Relaxed structures from a DFT study of the aqueous equilibrium [Ru(HSO4)(H2O)5]²⁺ ⇌ [Ru(SO4)(H2O)5]⁺ + H⁺; ligand, in any protonation state: sulfate

They can include metastable forms and fragments. Learned potentials proposed many of the starting structures.

A dissolved species (11 H, 9 O, 1 Ru and 1 S atoms, charge +2, doublet), relaxed in B3LYP-D4 in a continuum of water:
22
pbc="F F F"
Ru -0.434 -0.02 -0.358
O -0.11 -0.432 1.591
S 0.983 0.138 2.48
O 2.274 -0.696 2.094
O 0.729 -0.19 3.848
O 1.23 1.528 2.154
O -0.933 -2.039 -0.557
O -2.387 0.325 0.075
O 1.56 -0.358 -0.711
O 0.033 2.005 -0.215
O -0.799 0.287 -2.331
H 2.461 -0.624 1.131
H -0.608 -2.594 0.175
H -0.607 -2.459 -1.374
H -3.021 -0.379 -0.156
H -2.767 1.175 -0.214
H 1.782 -1.193 -1.165
H 2.047 0.358 -1.163
H 0.5 2.167 0.639
H -0.741 2.595 -0.227
H -0.986 -0.483 -2.899
H -0.204 0.886 -2.818

A dissolved species (11 H, 9 O, 1 Ru and 1 S atoms, charge +2, doublet), relaxed in B3LYP-D4 in a continuum of water:
22
pbc="F F F"
Ru 0.516 0.002 -0.277
O -0.474 1.411 0.776
S -1.975 1.542 0.963
O -2.673 1.184 -0.255
O -2.293 2.8 1.563
O -2.324 0.464 2.072
O -0.514 -1.422 0.775
O 1.605 -1.411 -1.249
O -0.891 -0.113 -1.812
O 1.465 1.473 -1.295
O 2.001 0.171 1.184
H 1.13 -2.138 -1.692
H 1.375 1.477 -2.265
H -0.995 -2.091 0.252
H 2.38 -1.79 -0.794
H 1.675 0.54 2.025
H -1.741 0.279 -1.502
H -0.017 -1.895 1.47
H 2.401 1.638 -1.077
H -1.989 -0.426 1.815
H -1.094 -1.024 -2.091
H 2.432 -0.672 1.413

A dissolved species (11 H, 9 O, 1 Ru and 1 S atoms, charge +2, doublet), relaxed in B3LYP-D4 in a continuum of water:
22
pbc="F F F"
Ru 0.18 0.323 0.459
O -1.494 0.364 -0.669
S -1.649 -0.07 -2.115
O -2.904 0.376 -2.634
O -0.456 0.247 -2.874
O -1.781 -1.648 -2.036
O -0.116 2.276 0.909
O 0.427 -1.638 -0.074
O 1.788 0.249 1.698
O -1.088 -0.151 2.052
O 1.452 0.903 -1.088
H 2.299 0.423 -1.101
H 1.668 -0.148 2.58
H -0.423 2.49 1.809
H -1.932 -0.548 1.769
H 0.229 -2.307 0.609
H 0.592 2.903 0.673
H 1.282 -1.875 -0.48
H 1.012 0.72 -1.952
H 2.634 -0.072 1.335
H -0.707 -0.77 2.7
H -1.012 -2.044 -1.57

A dissolved species (11 H, 9 O, 1 Ru and 1 S atoms, charge +2, doublet), relaxed in B3LYP-D4 in a continuum of water:
22
pbc="F F F"
Ru 0.156 -0.4 -0.229
O -1.006 0.431 1.222
S -0.964 2.025 1.929
O -1.614 2.846 0.942
O -1.677 1.812 3.16
O 0.469 2.206 2.047
O 1.275 -1.294 -1.655
O 1.758 0.877 0.135
O -1.43 -1.721 -0.558
O -0.614 0.894 -1.575
O 0.909 -1.665 1.164
H 2.036 1.392 -0.644
H 1.851 -1.564 1.394
H 0.81 -1.841 -2.315
H -0.032 1.587 -1.937
H -1.204 -2.661 -0.443
H 1.935 -0.75 -2.124
H -1.157 0.54 -2.304
H 1.511 1.533 0.833
H 0.72 -2.617 1.073
H -1.89 0.021 1.326
H -1.839 -1.652 -1.44

A dissolved species (11 H, 9 O, 1 Ru and 1 S atoms, charge +2, doublet), relaxed in B3LYP-D4 in a continuum of water:
22
pbc="F F F"
Ru -0.27 0.011 0.491
O 0.354 1.356 -0.878
S 0.621 1.108 -2.354
O 2.044 0.412 -2.383
O -0.349 0.176 -2.893
O 0.804 2.349 -3.038
O 1.201 -1.265 -0.164
O -0.826 -1.282 1.953
O -1.716 1.316 1.065
O -1.575 -0.989 -0.788
O 1.008 0.996 1.817
H -1.393 -0.715 -1.717
H -1.552 1.822 1.882
H 1.463 0.41 2.45
H 1.971 -1.378 0.426
H -0.928 -2.224 1.723
H -2.631 0.981 1.102
H -2.517 -0.804 -0.621
H 0.909 -2.156 -0.435
H 1.712 1.502 1.371
H -0.377 -1.229 2.816
H 2.046 -0.399 -1.826

A dissolved species (11 H, 9 O, 1 Ru and 1 S atoms, charge +2, doublet), relaxed in B3LYP-D4 in a continuum of water:
22
pbc="F F F"
Ru -0.21 0.039 -0.547
O -1.101 -0.094 1.258
S -0.553 0.363 2.598
O -1.574 0.308 3.597
O 0.477 -0.771 3.006
O 0.177 1.606 2.451
O -1.175 -1.762 -0.989
O 0.623 0.06 -2.4
O -1.855 0.993 -1.251
O 0.684 1.888 -0.183
O 1.432 -0.894 0.251
H 1.141 -0.915 2.295
H -1.525 -2.214 -0.2
H -0.61 -2.416 -1.439
H 1.526 0.413 -2.504
H 0.548 -0.743 -2.949
H -2.431 0.504 -1.867
H -1.728 1.892 -1.605
H 0.674 2.063 0.788
H 1.618 1.928 -0.458
H 1.579 -1.823 -0.008
H 2.282 -0.425 0.156

A dissolved species (11 H, 9 O, 1 Ru and 1 S atoms, charge +2, doublet), relaxed in B3LYP-D4 in a continuum of water:
22
pbc="F F F"
Ru -0.023 0.496 0.315
O -0.015 -1.457 0.832
S -0.51 -2.635 0.013
O -0.575 -3.811 0.823
O 0.665 -2.914 -1.014
O -1.694 -2.272 -0.739
O -0.975 0.916 2.052
O 0.073 2.474 -0.135
O 0.914 -0.018 -1.431
O -1.87 0.416 -0.652
O 1.777 0.631 1.37
H 0.893 -2.1 -1.518
H -0.459 1.364 2.748
H -1.847 1.349 1.996
H -0.287 2.772 -0.99
H 0.91 2.948 0.023
H 1.859 0.213 -1.51
H 0.474 0.25 -2.26
H -2.084 -0.525 -0.857
H -1.887 0.891 -1.502
H 2.428 1.237 0.974
H 2.233 -0.225 1.463
